Relaxed structures from a DFT study of an As dangling bond (backed by one As, one Ga and one In) near the interface of Al2O3 on As-terminated In0.5Ga0.5As(001)

They can include metastable forms and reference structures, such as a clean host or a free molecule. Learned potentials proposed many of the starting structures, and made any amorphous part.

A reaction's end (Al58As56Ga24H5In24O81, charge -1), relaxed in r2SCAN:
248
Lattice="11.849 0 0 0 11.7451 0 -0.5169 -0.4714 31.2563" pbc="T T T"
As 3.927 4.684 0.013
As 8.141 8.041 0.054
As 1.006 0.59 0.265
As 8.787 1.721 0.407
H 5.219 5.372 0.397
As 10.584 4.607 0.459
As 0.567 6.317 0.479
As 3.525 9.319 0.591
As 9.862 9.687 0.642
H 8.648 6.994 1.037
In 6.301 2.456 1.148
In 11.752 2.514 1.617
Ga 2.793 11.431 1.649
In 5.787 8.744 1.658
Ga 2.621 5.616 1.796
In 11.814 8.426 1.888
Ga 8.901 11.611 1.898
Ga 9.239 5.274 2.329
As 4.369 1.266 2.884
As 1.485 3.982 3.244
As 7.366 3.986 3.166
As 4.244 7.045 3.15
As 7.426 10.07 3.248
As 1.505 9.988 3.31
As 10.292 1.21 3.433
As 10.194 7.134 3.523
Ga 3.012 2.611 4.561
In 5.792 5.541 4.636
In 5.739 11.566 4.599
Ga 2.916 8.506 4.68
Ga 8.774 2.621 4.75
In -0.006 5.493 4.792
Ga 8.707 8.585 4.818
In -0.05 11.407 4.853
As 1.62 1.204 6.148
As 4.233 10.04 6.14
As 7.368 1.175 6.18
As 4.24 4.081 6.158
As 10.116 4.128 6.215
As 7.34 7.049 6.168
As 1.539 7.068 6.186
As 10.114 9.999 6.268
In -0.061 2.641 7.588
Ga 2.87 5.572 7.607
Ga 8.755 5.638 7.64
In 5.793 8.567 7.636
Ga 2.895 11.482 7.649
In 5.821 2.66 7.67
In -0.101 8.503 7.67
Ga 8.747 11.496 7.658
As 10.142 1.221 9.075
As 1.479 4.151 9.089
As 7.389 4.185 9.12
As 4.191 7.069 9.08
As 10.102 7.086 9.144
As 1.492 10.026 9.107
As 7.388 10.039 9.124
As 4.225 1.202 9.16
Ga 8.791 2.715 10.523
Ga 2.839 2.704 10.559
In -0.157 5.579 10.569
In 5.759 5.637 10.589
Ga 2.831 8.519 10.552
Ga 8.751 8.602 10.595
In -0.122 11.506 10.555
In 5.83 11.5 10.638
As 1.427 1.295 12.013
As 7.427 1.322 12.036
As 1.414 7.078 12.017
As 7.344 7.136 12.035
As 4.223 9.96 12.018
As 10.119 4.11 12.074
As 4.168 4.16 12.08
As 10.127 10.087 12.06
Ga 2.833 11.508 13.318
Ga 8.699 5.629 13.416
Ga 8.816 -0.089 13.497
Ga 2.714 5.591 13.501
In -0.14 8.575 13.508
In -0.127 2.701 13.626
In 5.841 2.763 13.562
In 5.791 8.558 13.62
As 4.165 1.189 14.798
As 1.447 10.188 14.828
As 10 7.082 14.872
As 7.451 10.214 14.896
As 4.03 7.045 14.955
As 7.34 4.361 15.065
As 10.15 1.282 15.18
As 1.413 4.181 15.161
Ga 8.814 8.725 16.317
Ga 2.87 8.804 16.273
Ga 2.801 2.454 16.425
In 5.656 11.489 16.364
Ga 8.713 2.888 16.48
In 11.546 5.737 16.487
In 5.55 5.668 16.6
In -0.067 11.454 16.635
As 0.774 7.925 17.515
As 6.596 7.948 17.505
H 8.416 0.304 17.771
As 2.129 0.533 17.813
As 7.31 1.342 17.773
As 4.551 3.479 17.788
As 10.659 9.409 17.94
As 4.668 9.567 17.855
As 9.948 4.534 18.246
H 1.095 7.631 18.968
Al 2.974 4.005 19.42
O 9.609 -0.207 19.732
O 1.374 4.72 19.718
Al -0.197 3.799 19.844
O 6.856 5.944 19.826
O -0.029 2.013 19.933
Al 6.899 7.9 19.901
Al 8.609 5.763 19.98
Al 1.545 1.109 20.074
Al 7.439 1.793 20.192
O 6.923 9.679 20.162
O 4.529 0.429 20.294
O 8.746 7.543 20.398
Al 10.381 1.104 20.487
O 9.103 2.383 20.515
O 3.789 5.237 20.516
Al 8.321 10.725 20.505
O 2.708 2.552 20.616
Al 5.621 10.892 20.625
Al 4.478 2.051 20.713
O 6.092 2.862 20.692
Al 5.443 5.811 20.863
O 7.123 0.22 20.963
Al 2.099 5.918 20.998
O 5.428 7.582 21.065
O 1.098 -0.043 21.291
O 2.608 7.595 21.369
O 0.355 6.462 21.546
O 11.117 3.919 21.568
O 8.714 5.021 21.614
Al 9.815 8.313 21.657
O -0.34 8.962 21.821
O 9.097 9.94 21.884
Al 9.294 3.376 22.01
Al 4.116 8.389 21.987
O 4.704 10.108 21.994
O 10.467 0.811 22.267
Al 1.053 7.925 22.347
Al 6.146 3.397 22.448
O 6.198 5.197 22.39
Al 0.601 10.472 22.37
O 4.385 2.749 22.454
O 1.961 4.848 22.462
Al 0.153 5.064 22.585
O 7.759 2.616 22.654
Al 2.696 3.289 22.731
Al 7.879 5.967 22.928
O 9.26 7.235 22.984
O 1.897 9.469 23.005
Al 9.677 10.936 23.23
Al 11.386 1.926 23.306
O 1.207 2.53 23.274
Al 4.749 11.06 23.559
O 10.064 3.067 23.658
O 4.072 7.78 23.688
O 5.842 0.822 23.757
O 11.358 10.79 23.815
O 8.435 0.144 24.033
O 1.21 7.353 24.032
O 3.49 0.608 24.094
Al 7.4 1.589 24.066
O 7.051 7.165 24.167
O 6.084 3.207 24.297
O 11.39 5.251 24.261
O 6.092 10.091 24.34
O 8.261 4.925 24.399
Al 4.601 2.02 24.463
Al 2.547 8.631 24.53
O 8.994 9.543 24.513
O 3.202 3.389 24.594
Al 8.747 7.82 24.597
Al 5.368 7.238 24.752
O 3.719 10.05 24.811
Al 9.924 4.361 24.877
O -0.046 1.469 24.968
Al 7.655 10.558 24.955
Al 1.475 2.486 25.173
Al 6.658 4.628 25.161
O 5.12 5.534 25.284
Al 0.797 6.123 25.258
Al -0.174 -0.203 25.385
Al 2.972 -0.209 25.643
Al 3.574 4.698 25.804
O 7.772 1.699 25.898
O 2.46 5.995 25.871
O 9.48 7.068 25.947
O 1.317 10.837 25.921
Al 5.266 9.927 25.96
O 2.409 1.403 26.237
O 0.908 3.807 26.171
O 4.895 2.098 26.293
O 5.297 8.167 26.261
O 2.192 8.533 26.283
O 9.806 3.511 26.416
O 10.276 0.136 26.455
Al 9.432 1.726 26.613
O 7.032 10.355 26.578
O 6.812 4.106 26.805
O 0.254 6.809 26.788
O 4.365 11.203 26.837
Al 6.482 2.354 26.967
Al 10.576 7.64 27.163
O 11.11 9.342 27.203
Al 1.102 9.651 27.322
O 3.354 3.957 27.445
Al 2.089 7.07 27.42
Al 3.391 2.14 27.52
Al 1.063 3.774 27.923
Al 5.179 7.698 27.991
Al 10.566 10.897 27.958
O 3.783 6.643 28.159
Al 7.622 10.136 28.238
Al 9.641 3.787 28.271
O 8.341 8.583 28.339
O 9.275 2.035 28.356
Al 6.716 4.925 28.37
O 6.571 6.668 28.365
O 0.404 11.21 28.355
Al 4.689 -0.417 28.611
O 1.731 2.202 28.573
O 1.58 5.469 28.6
O 1.725 8.528 28.628
O 6.784 2.16 28.69
O 11.297 4.196 28.654
O 4.681 9.238 28.72
O 8.991 11.207 28.657
O 4.338 1.426 28.838
O 8.443 5.016 28.752
O 10.329 6.865 28.764
Al 3.538 5.06 28.974
Al 8.434 6.955 28.986
O 6.478 11.284 29.009
O 5.298 4.269 29.14
O 2.925 11.088 29.148
Al 1.5 0.519 29.345
Al 7.963 0.885 29.315
Al -0.126 5.827 29.313
Al 3.046 9.326 29.544
Al 5.342 2.556 29.816
H 9.746 9.597 30.501

A reaction's end (Al58As56Ga24H5In24O81, charge -1), relaxed in r2SCAN:
248
Lattice="11.849 0 0 0 11.7451 0 -0.5169 -0.4714 31.2563" pbc="T T T"
As 7.566 6.902 0.061
As 10.962 10.984 0.115
As 8.001 2.151 0.188
As 4.157 4.697 0.208
H 5.357 5.66 0.256
As 1.03 0.821 0.387
As 10.829 5.007 0.431
As 0.832 6.7 0.54
As 3.643 9.391 0.659
In 6.038 8.611 1.42
Ga 9.073 0.152 1.627
In 5.837 2.964 1.645
In -0.017 2.939 1.704
In 11.697 8.927 1.677
Ga 8.946 5.949 1.762
Ga 2.799 11.398 1.757
Ga 2.764 5.835 1.909
As 7.547 10.266 2.935
As 4.205 1.363 3.009
As 7.477 4.4 3.159
As 4.339 7.286 3.181
As 10.223 1.558 3.269
As 1.567 4.244 3.324
As 10.171 7.448 3.268
As 1.473 10.115 3.37
In 5.892 11.663 4.458
In 11.756 5.843 4.628
Ga 8.756 8.86 4.635
In 11.739 -0.054 4.703
Ga 2.958 2.785 4.684
Ga 8.751 2.928 4.681
In 5.828 5.775 4.681
Ga 2.956 8.68 4.695
As 7.403 1.375 6.079
As 10.143 4.392 6.13
As 1.534 7.242 6.141
As 7.415 7.325 6.103
As 4.305 10.244 6.074
As 1.541 1.378 6.153
As 4.273 4.269 6.165
As 10.127 10.235 6.167
Ga 2.907 -0.101 7.587
Ga 8.762 -0.053 7.588
In 5.852 2.809 7.631
In -0.094 2.881 7.562
Ga 2.861 5.749 7.578
Ga 8.769 5.86 7.579
In -0.096 8.721 7.586
In 5.828 8.757 7.602
As 10.144 1.405 9.032
As 4.213 7.238 9.028
As 4.235 1.359 9.107
As 1.488 4.325 9.07
As 7.418 4.357 9.059
As 10.13 7.282 9.086
As 1.513 10.19 9.059
As 7.42 10.228 9.084
In -0.115 -0.079 10.503
Ga 2.846 2.848 10.523
Ga 8.791 2.876 10.492
In -0.161 5.753 10.533
In 5.769 5.78 10.539
Ga 2.844 8.667 10.508
In 5.834 -0.093 10.598
Ga 8.767 8.762 10.555
As 1.443 1.427 11.981
As 7.436 1.459 12.007
As 4.187 4.292 12.042
As 10.131 4.257 12.038
As 1.431 7.22 11.983
As 7.365 7.267 11.991
As 4.241 10.093 11.978
As 10.153 10.226 12.027
Ga 2.841 -0.122 13.286
Ga 8.701 5.748 13.396
Ga 8.818 0.024 13.468
In 5.84 2.877 13.542
Ga 2.72 5.713 13.464
In -0.135 8.689 13.489
In -0.127 2.824 13.589
In 5.803 8.672 13.578
As 4.177 1.281 14.778
As 1.473 10.285 14.804
As 4.05 7.154 14.917
As 10.015 7.177 14.864
As 7.463 10.306 14.876
As 10.16 1.382 15.144
As 1.424 4.285 15.127
As 7.352 4.455 15.05
In 5.664 -0.176 16.35
Ga 8.826 8.815 16.311
Ga 2.885 8.887 16.261
Ga 2.81 2.554 16.397
Ga 8.717 2.963 16.47
In 11.548 5.804 16.485
In -0.061 -0.208 16.595
In 5.538 5.748 16.567
As 0.791 7.997 17.491
As 6.617 7.994 17.509
H 8.433 0.363 17.751
As 2.129 0.617 17.782
As 7.323 1.399 17.764
As 4.559 3.558 17.758
As 10.683 9.491 17.926
As 4.703 9.631 17.853
As 9.974 4.527 18.239
H 1.124 7.722 18.944
Al 2.972 3.935 19.436
O 1.365 4.643 19.745
O 9.561 -0.281 19.754
O 6.835 5.881 19.822
Al -0.208 3.726 19.86
Al 6.877 7.826 19.913
O -0.054 1.936 19.964
Al 8.593 5.693 19.977
Al 1.53 1.042 20.08
Al 7.413 1.735 20.202
O 6.894 9.59 20.217
O 4.458 0.333 20.339
O 8.733 7.464 20.409
Al 10.358 1.015 20.511
O 9.091 2.306 20.526
Al 8.282 10.649 20.539
O 2.7 2.48 20.633
O 3.771 5.146 20.567
Al 5.571 10.799 20.624
O 6.035 2.772 20.723
Al 4.438 1.94 20.799
O 7.072 0.152 20.939
Al 5.427 5.726 20.873
Al 2.076 5.823 21.037
O 5.399 7.494 21.077
O 1.089 -0.141 21.278
O 2.576 7.506 21.393
O 11.091 3.86 21.576
O 8.688 4.937 21.605
O 0.33 6.376 21.587
Al 9.79 8.218 21.68
O 11.482 8.877 21.843
O 9.067 9.839 21.901
Al 9.289 3.301 22.016
Al 4.087 8.296 22.006
O 4.68 10.011 22.019
O 10.454 0.692 22.286
O 6.189 5.108 22.401
Al 1.026 7.84 22.379
Al 0.585 10.39 22.379
O 4.345 2.651 22.513
Al 6.125 3.308 22.477
O 1.925 4.749 22.5
O 7.744 2.524 22.646
Al 0.123 4.978 22.625
Al 2.649 3.194 22.783
Al 7.871 5.87 22.932
O 9.225 7.14 23.01
O 1.869 9.38 23.033
Al 11.357 1.793 23.348
O 1.176 2.395 23.312
Al 9.664 10.787 23.264
Al 4.726 10.956 23.586
O 5.821 0.736 23.72
O 10.058 2.965 23.661
O 4.035 7.685 23.702
O 11.346 10.681 23.845
O 8.402 -0.019 24.03
Al 7.41 1.445 24.017
O 3.469 0.491 24.127
O 1.172 7.271 24.073
O 7.022 7.017 24.238
O 6.065 3.128 24.319
O 11.376 5.15 24.31
Al 4.573 1.919 24.442
O 8.264 4.82 24.384
O 6.064 10.013 24.392
O 8.982 9.404 24.548
O 3.152 3.268 24.625
Al 2.513 8.535 24.571
Al 8.742 7.678 24.658
Al 5.314 7.134 24.774
O 3.689 9.939 24.848
Al 9.907 4.244 24.899
O -0.09 1.338 25.017
Al 7.645 10.413 25.012
Al 6.628 4.606 25.126
Al 1.45 2.346 25.225
O 5.044 5.431 25.261
Al 0.749 6.067 25.314
Al -0.205 -0.343 25.439
Al 2.947 -0.331 25.681
O 7.82 1.603 25.814
Al 3.53 4.58 25.823
O 2.401 5.86 25.933
O 9.495 6.943 26.003
Al 5.235 9.805 26.005
O 1.289 10.701 25.974
O 0.89 3.637 26.239
O 2.388 1.267 26.296
O 4.867 1.954 26.262
O 5.202 8.048 26.278
O 2.155 8.388 26.328
O 9.798 3.378 26.424
O 10.262 -0.032 26.522
Al 9.453 1.585 26.619
O 7.02 10.135 26.632
Al 6.488 2.306 26.761
O 6.779 4.056 26.757
O 0.23 6.673 26.889
O 4.341 11.091 26.875
Al 10.529 7.478 27.301
O 11.077 9.186 27.314
Al 1.065 9.497 27.366
O 3.389 3.809 27.454
Al 2.052 6.922 27.501
Al 3.431 2 27.551
Al 1.039 3.624 27.979
Al 5.127 7.558 28.008
Al 10.524 10.731 28.088
O 3.751 6.476 28.242
Al 9.627 3.656 28.264
O 6.542 6.556 28.255
Al 7.577 9.949 28.323
O 9.305 1.891 28.371
O 6.811 1.974 28.414
Al 6.707 4.833 28.364
O 0.377 11.084 28.417
O 8.355 8.431 28.522
O 1.762 2.072 28.639
O 8.898 11.104 28.644
Al 4.669 11.202 28.645
O 11.282 4.026 28.68
O 8.424 4.85 28.747
O 1.598 5.24 28.725
O 1.722 8.408 28.683
O 4.639 9.109 28.738
O 4.376 1.313 28.921
O 10.298 6.685 28.89
Al 3.55 4.847 28.99
O 6.432 11.153 29.013
O 5.332 4.052 29.14
Al 7.91 0.779 29.192
Al 8.387 6.804 29.197
O 2.898 10.999 29.182
Al 1.476 0.4 29.324
Al -0.2 5.608 29.492
Al 3.023 9.229 29.59
Al 5.61 2.348 29.699
H 7.561 9.285 30.924
H 7.286 9.982 30.892

A reaction's end (Al58As56Ga24H5In24O81, charge -1), relaxed in HSE06:
248
Lattice="11.849 0 0 0 11.7451 0 -0.5169 -0.4714 31.2563" pbc="T T T"
H 10.228 1.414 0.148
As 4.076 4.895 0.181
As 1.015 0.706 0.278
As 8.734 1.778 0.3
As 8.175 7.669 0.301
As 10.691 4.741 0.442
H 5.279 5.805 0.363
As 0.64 6.455 0.507
As 3.54 9.329 0.629
As 9.7 9.571 0.674
In 5.774 2.823 1.223
In 5.87 8.704 1.553
Ga 2.772 11.464 1.634
In 0.056 2.717 1.659
Ga 2.654 5.817 1.891
Ga 9.033 5.822 1.892
In 11.766 8.545 1.917
Ga 8.79 11.613 1.853
As 4.246 1.344 2.941
As 7.382 4.217 2.961
As 4.272 7.201 3.208
As 7.337 10.14 3.23
As 10.269 1.305 3.27
As 1.524 4.151 3.308
As 1.482 10.086 3.306
As 10.178 7.217 3.517
Ga 2.962 2.704 4.633
Ga 8.747 2.772 4.553
In 5.815 5.608 4.585
In 5.724 11.672 4.598
Ga 2.893 8.625 4.702
In -0.069 5.613 4.79
Ga 8.71 8.696 4.778
In 11.745 11.542 4.777
As 7.382 1.325 6.09
As 7.328 7.147 6.131
As 4.216 10.158 6.144
As 1.548 1.29 6.154
As 4.258 4.186 6.15
As 10.07 4.194 6.154
As 1.514 7.162 6.18
As 10.108 10.119 6.23
In -0.115 2.743 7.576
In 5.829 2.747 7.64
Ga 2.863 5.67 7.591
Ga 8.732 5.72 7.596
In -0.119 8.613 7.642
In 5.783 8.652 7.608
Ga 2.859 11.577 7.648
Ga 8.731 11.618 7.602
As 4.223 1.293 9.13
As 10.122 1.306 9.068
As 1.458 4.238 9.062
As 7.38 4.267 9.104
As 4.19 7.157 9.066
As 10.095 7.168 9.102
As 1.468 10.109 9.106
As 7.379 10.137 9.08
In -0.145 -0.16 10.547
Ga 2.825 2.785 10.534
Ga 8.773 2.793 10.517
In -0.171 5.667 10.543
Ga 2.82 8.596 10.54
In 5.75 5.713 10.572
Ga 8.74 8.681 10.557
In 5.817 11.575 10.605
As 1.419 1.366 11.997
As 7.41 1.382 12.025
As 1.402 7.147 12.005
As 7.338 7.208 12.013
As 4.226 10.032 11.998
As 10.121 10.146 12.048
As 4.165 4.229 12.064
As 10.119 4.187 12.055
Ga 2.829 -0.173 13.301
Ga 8.69 5.691 13.403
Ga 8.8 -0.038 13.487
In 5.827 2.818 13.55
Ga 2.706 5.656 13.489
In -0.152 8.632 13.503
In -0.136 2.769 13.606
In 5.785 8.62 13.599
As 4.164 1.24 14.795
As 1.453 10.235 14.815
As 4.037 7.108 14.942
As 10 7.128 14.874
As 7.435 10.258 14.895
As 1.403 4.239 15.149
As 7.335 4.407 15.056
As 10.153 1.332 15.158
Ga 8.81 8.77 16.312
Ga 2.87 8.851 16.276
In 5.648 -0.211 16.363
Ga 2.795 2.515 16.412
Ga 8.715 2.927 16.474
In 11.54 5.778 16.491
In -0.061 -0.243 16.603
In 5.536 5.707 16.579
As 0.761 7.974 17.496
As 6.593 7.968 17.509
H 8.432 0.328 17.747
As 2.138 0.566 17.788
As 7.322 1.362 17.764
As 4.57 3.509 17.766
As 10.665 9.465 17.916
As 4.696 9.597 17.858
As 9.979 4.521 18.251
H 1.084 7.683 18.947
Al 2.995 3.952 19.438
O 9.587 -0.233 19.745
O 1.394 4.664 19.745
O 6.867 5.907 19.831
Al -0.181 3.751 19.864
Al 6.903 7.851 19.908
O -0.027 1.965 19.952
Al 8.62 5.722 19.992
Al 1.547 1.056 20.074
Al 7.443 1.748 20.193
O 6.928 9.622 20.194
O 4.505 0.358 20.321
O 8.758 7.497 20.404
Al 10.379 1.062 20.503
O 9.106 2.346 20.523
O 3.804 5.174 20.549
Al 8.314 10.682 20.518
O 2.728 2.498 20.636
Al 5.609 10.826 20.622
O 6.079 2.795 20.71
Al 4.478 1.97 20.763
O 7.105 0.172 20.945
Al 5.457 5.756 20.872
Al 2.116 5.848 21.031
O 5.432 7.522 21.077
O 1.093 -0.116 21.273
O 2.617 7.529 21.392
O 11.129 3.867 21.588
O 8.721 4.97 21.621
O 0.375 6.392 21.577
Al 9.811 8.262 21.672
O -0.337 8.89 21.836
O 9.111 9.895 21.886
Al 9.305 3.328 22.022
Al 4.124 8.324 22.006
O 4.713 10.041 22.011
O 10.471 0.766 22.28
O 6.213 5.133 22.396
Al 1.061 7.86 22.367
Al 0.606 10.406 22.363
O 4.391 2.672 22.488
Al 6.156 3.334 22.46
O 1.974 4.78 22.491
Al 0.172 4.998 22.617
O 7.77 2.556 22.658
Al 2.703 3.221 22.748
Al 7.886 5.904 22.94
O 9.246 7.18 22.991
O 1.896 9.405 23.016
Al 9.688 10.871 23.241
Al 11.394 1.873 23.318
O 1.219 2.456 23.288
Al 4.762 10.986 23.578
O 10.077 3.018 23.671
O 4.079 7.717 23.706
O 5.856 0.754 23.756
O 11.371 10.735 23.812
O 8.437 0.062 24.039
O 3.51 0.524 24.111
Al 7.415 1.515 24.056
O 1.215 7.297 24.057
O 7.055 7.082 24.205
O 6.095 3.143 24.306
O 11.41 5.188 24.294
O 8.272 4.863 24.406
O 6.097 10.024 24.367
Al 4.612 1.945 24.459
Al 2.548 8.568 24.547
O 9.001 9.469 24.516
O 3.207 3.311 24.608
Al 8.759 7.746 24.617
Al 5.365 7.168 24.774
O 3.727 9.971 24.83
Al 9.933 4.305 24.895
O -0.036 1.404 24.976
Al 7.666 10.478 24.97
Al 1.498 2.405 25.188
Al 6.656 4.583 25.152
O 5.105 5.464 25.276
Al 0.795 6.089 25.294
Al -0.151 -0.27 25.385
Al 2.99 -0.291 25.66
Al 3.567 4.623 25.814
O 7.81 1.645 25.873
O 2.452 5.917 25.906
O 1.326 10.756 25.933
O 9.52 7.005 25.952
Al 5.279 9.838 25.982
O 0.941 3.707 26.199
O 2.428 1.317 26.252
O 4.91 2.006 26.281
O 5.297 8.08 26.294
O 2.187 8.449 26.298
O 9.816 3.453 26.429
O 10.303 0.065 26.457
Al 9.469 1.667 26.598
O 7.057 10.237 26.594
O 6.793 4.058 26.797
O 4.386 11.118 26.848
Al 6.502 2.301 26.903
O 0.262 6.725 26.852
Al 10.564 7.548 27.226
O 11.115 9.251 27.245
Al 1.106 9.566 27.339
Al 3.426 2.057 27.525
O 3.409 3.874 27.45
Al 2.097 6.992 27.455
Al 1.075 3.683 27.943
Al 5.176 7.613 28.031
Al 10.59 10.823 27.958
O 3.784 6.549 28.205
O 9.315 1.942 28.342
Al 9.649 3.707 28.299
Al 7.635 10.016 28.262
Al 6.707 4.839 28.383
O 6.547 6.574 28.432
O 8.335 8.462 28.406
O 0.421 11.131 28.373
O 1.783 2.133 28.586
O 6.826 2.053 28.602
O 1.745 8.454 28.644
O 9.007 11.1 28.642
Al 4.707 11.233 28.617
O 11.314 4.105 28.652
O 1.614 5.334 28.662
O 4.682 9.162 28.741
O 4.378 1.337 28.846
O 8.424 4.909 28.775
O 10.313 6.753 28.813
Al 3.552 4.944 28.985
O 6.5 11.192 29.006
Al 8.406 6.856 29.11
Al 7.987 0.784 29.235
O 5.316 4.133 29.177
O 2.939 11.024 29.151
Al 1.522 0.456 29.348
Al -0.133 5.719 29.365
Al 3.046 9.268 29.568
Al 5.472 2.402 29.779
H 9.542 9.394 30.501

A reaction's end (Al58As56Ga24H5In24O81, charge -1), relaxed in HSE06:
248
Lattice="11.849 0 0 0 11.7451 0 -0.5169 -0.4714 31.2563" pbc="T T T"
As 7.823 2.049 0.224
As 4.142 4.745 0.21
As 9.683 9.81 0.234
As 1.127 0.791 0.303
As 8.2 7.801 0.263
As 10.691 4.85 0.424
H 5.262 5.759 0.383
As 0.656 6.567 0.532
As 3.524 9.32 0.641
In 5.871 8.7 1.515
In 0.033 2.789 1.598
In 5.718 2.925 1.653
Ga 2.773 11.442 1.664
In 11.535 8.765 1.78
Ga 8.716 11.521 1.767
Ga 2.633 5.781 1.888
Ga 9.018 5.96 1.854
As 4.155 1.318 3.067
As 10.108 1.391 3.074
As 7.384 4.417 3.091
As 4.226 7.217 3.18
As 7.272 10.141 3.231
As 1.465 4.161 3.318
As 1.391 10.106 3.261
As 10.169 7.321 3.49
Ga 8.705 2.84 4.543
In 11.621 11.626 4.63
Ga 2.866 2.729 4.694
In 5.737 5.723 4.68
Ga 2.813 8.644 4.655
In 5.708 11.661 4.651
In 11.733 5.681 4.756
Ga 8.663 8.733 4.769
As 1.424 1.297 6.131
As 7.358 1.371 6.085
As 10.044 4.245 6.138
As 4.14 10.161 6.136
As 4.197 4.216 6.173
As 1.47 7.195 6.174
As 7.296 7.22 6.178
As 10.068 10.191 6.185
Ga 8.703 -0.083 7.595
In 5.789 2.775 7.64
In 11.681 2.79 7.581
Ga 2.811 5.707 7.602
Ga 8.691 5.75 7.599
In 5.725 8.708 7.634
In 11.681 8.672 7.604
Ga 2.776 11.592 7.619
As 4.163 1.311 9.098
As 10.083 1.343 9.073
As 1.415 4.27 9.066
As 7.342 4.294 9.104
As 4.148 7.185 9.075
As 10.062 7.213 9.081
As 1.417 10.133 9.104
As 7.345 10.188 9.079
In 11.666 -0.127 10.547
Ga 2.789 2.809 10.525
Ga 8.734 2.822 10.522
In 11.637 5.71 10.535
Ga 2.777 8.624 10.541
Ga 8.703 8.713 10.546
In 5.768 -0.129 10.594
In 5.714 5.74 10.574
As 1.391 1.39 11.994
As 7.371 1.408 12.022
As 10.089 4.218 12.047
As 1.368 7.172 12.005
As 7.31 7.234 12.008
As 4.194 10.059 11.99
As 10.087 10.17 12.043
As 4.136 4.247 12.059
Ga 2.802 -0.149 13.3
Ga 8.662 5.715 13.4
Ga 8.766 -0.017 13.48
Ga 2.679 5.677 13.482
In -0.183 8.657 13.502
In -0.163 2.798 13.598
In 5.799 2.844 13.553
In 5.757 8.648 13.591
As 4.145 1.255 14.793
As 1.431 10.253 14.811
As 4.015 7.128 14.933
As 9.976 7.146 14.872
As 7.409 10.278 14.893
As 10.131 1.35 15.145
As 1.383 4.257 15.142
As 7.318 4.425 15.055
Ga 8.786 8.787 16.307
Ga 2.853 8.87 16.273
In 5.628 -0.191 16.371
Ga 2.78 2.534 16.408
Ga 8.701 2.938 16.471
In 11.524 5.795 16.484
In -0.081 -0.224 16.596
In 5.516 5.727 16.568
As 0.743 7.991 17.489
As 6.577 7.98 17.506
H 8.429 0.335 17.74
As 4.568 3.524 17.747
As 2.126 0.577 17.774
As 7.319 1.371 17.771
As 10.646 9.482 17.907
As 4.681 9.607 17.859
As 9.989 4.515 18.245
H 1.064 7.7 18.941
Al 3.008 3.951 19.436
O 9.601 -0.231 19.747
O 1.407 4.665 19.749
O 6.876 5.906 19.823
Al -0.167 3.752 19.868
Al 6.913 7.85 19.902
O -0.01 1.966 19.96
Al 8.629 5.716 19.976
Al 1.563 1.056 20.069
Al 7.463 1.747 20.204
O 6.942 9.621 20.189
O 4.523 0.352 20.317
O 8.773 7.49 20.391
Al 10.4 1.057 20.51
O 9.131 2.342 20.527
O 3.819 5.17 20.55
Al 8.332 10.676 20.517
O 2.748 2.491 20.616
Al 5.628 10.824 20.627
O 6.087 2.788 20.712
Al 4.488 1.96 20.768
Al 5.47 5.754 20.87
O 7.125 0.167 20.95
Al 2.131 5.843 21.036
O 5.447 7.52 21.08
O 1.117 -0.121 21.266
O 2.631 7.524 21.392
O 11.145 3.876 21.59
O 8.733 4.96 21.601
O 0.393 6.386 21.596
Al 9.832 8.246 21.659
O -0.316 8.886 21.833
O 9.131 9.875 21.875
Al 9.334 3.329 22.022
Al 4.135 8.323 22.006
O 4.732 10.037 22.013
O 10.499 0.748 22.285
O 6.232 5.127 22.393
Al 1.08 7.858 22.373
Al 0.635 10.403 22.359
O 4.398 2.662 22.493
Al 6.171 3.327 22.462
O 1.998 4.777 22.497
O 7.79 2.55 22.643
Al 0.197 4.987 22.634
Al 2.716 3.221 22.776
Al 7.911 5.89 22.922
O 9.258 7.165 22.977
O 1.927 9.403 23.012
Al 9.724 10.833 23.235
Al 11.414 1.855 23.332
O 1.233 2.451 23.297
Al 4.784 10.976 23.581
O 5.882 0.749 23.733
O 10.105 3.013 23.674
O 4.092 7.716 23.705
O 11.4 10.712 23.817
O 8.455 0.009 24.01
Al 7.465 1.474 24.01
O 3.533 0.509 24.116
O 1.223 7.315 24.071
O 7.074 7.042 24.231
O 6.104 3.153 24.303
O -0.403 5.177 24.315
Al 4.63 1.935 24.439
O 8.302 4.848 24.381
O 6.118 10.009 24.366
O 9.036 9.427 24.514
O 3.216 3.294 24.615
Al 8.799 7.702 24.622
Al 2.568 8.571 24.556
Al 5.374 7.168 24.776
O 3.755 9.961 24.839
Al 9.955 4.303 24.908
O -0.004 1.37 24.979
Al 7.699 10.434 24.959
Al 6.664 4.624 25.108
Al 1.523 2.372 25.213
O 5.091 5.466 25.256
Al 0.785 6.133 25.318
Al -0.129 -0.301 25.397
Al 3.021 -0.308 25.674
O 7.886 1.662 25.791
Al 3.572 4.61 25.816
O 2.435 5.885 25.929
O 9.598 6.946 25.925
O 1.354 10.729 25.942
Al 5.314 9.825 25.99
O 4.931 1.971 26.249
O 0.966 3.643 26.247
O 2.463 1.288 26.277
O 5.307 8.068 26.302
O 2.221 8.421 26.311
O 9.848 3.446 26.443
O 10.334 0.053 26.476
Al 9.501 1.659 26.614
O 7.101 10.202 26.586
Al 6.545 2.324 26.753
O 6.807 4.088 26.752
O 0.273 6.733 26.899
O 4.42 11.096 26.862
Al 10.534 7.555 27.272
O 11.141 9.249 27.256
Al 1.129 9.535 27.346
O 3.493 3.843 27.446
Al 3.491 2.025 27.538
Al 2.111 6.962 27.48
Al 1.091 3.637 27.98
Al 5.178 7.588 28.037
Al 10.624 10.815 27.988
O 3.808 6.498 28.23
Al 7.715 9.952 28.246
Al 9.677 3.695 28.308
O 8.474 8.395 28.251
O 9.347 1.93 28.365
O 6.877 1.963 28.396
Al 6.742 4.842 28.355
O 6.568 6.575 28.427
O 0.456 11.122 28.397
O 1.852 2.113 28.61
O 9.025 11.104 28.645
Al 4.754 11.193 28.631
O 11.341 4.067 28.691
O 1.658 5.272 28.701
O 1.772 8.433 28.656
O 8.448 4.899 28.759
O 10.344 6.711 28.844
O 4.689 9.128 28.759
O 4.447 1.312 28.884
Al 3.6 4.87 28.979
O 6.544 11.1 28.991
Al 8.449 6.845 29.117
Al 7.954 0.75 29.209
O 5.41 4.068 29.196
O 2.98 11.01 29.161
Al 1.575 0.442 29.353
Al -0.108 5.684 29.402
Al 3.061 9.256 29.582
Al 5.674 2.327 29.69
H 10.204 0.546 30.772
H 9.629 1.047 30.764
